Relaxed crystal structures

Hg2Zn2Te3Se (C2), relaxed in r2SCAN+rVV10:
{"group": "C2", "cell": {"a": 13.717, "b": 6.228, "c": 6.208, "beta": 116.53}, "sites": [["Hg", "4c", 0.1242, 0, 0.871], ["Zn", "4c", 0.1179, 0.4775, 0.3842], ["Te", "2a", 0, 0.7108, 0], ["Te", "4c", 0.2507, 0.2411, 0.2806], ["Se", "2b", 0, 0.2617, 0.5]]}

Hg2Zn2Te3S (C2), relaxed in r2SCAN+rVV10:
{"group": "C2", "cell": {"a": 13.521, "b": 6.167, "c": 6.151, "beta": 116.43}, "sites": [["Hg", "4c", 0.1229, 0, 0.8635], ["Zn", "4c", 0.1135, 0.4615, 0.389], ["Te", "2a", 0, 0.7018, 0], ["Te", "4c", 0.251, 0.2322, 0.2831], ["S", "2b", 0, 0.2538, 0.5]]}

Cd2Zn2SeS3 (C2), relaxed in r2SCAN+rVV10:
{"group": "C2", "cell": {"a": 12.599, "b": 5.7, "c": 5.708, "beta": 117.4}, "sites": [["Cd", "4c", 0.1277, 0, 0.884], ["Zn", "4c", 0.1288, 0.5156, 0.37], ["S", "2a", 0, 0.7293, 0], ["S", "4c", 0.2499, 0.2597, 0.2798], ["Se", "2b", 0, 0.2891, 0.5]]}

Cd2Zn2Te3S (C2), relaxed in r2SCAN+rVV10:
{"group": "C2", "cell": {"a": 13.479, "b": 6.163, "c": 6.15, "beta": 116.36}, "sites": [["Cd", "4c", 0.1183, 0, 0.8518], ["Zn", "4c", 0.1161, 0.4608, 0.3883], ["Te", "2a", 0, 0.7016, 0], ["Te", "4c", 0.2502, 0.2274, 0.276], ["S", "2b", 0, 0.2545, 0.5]]}
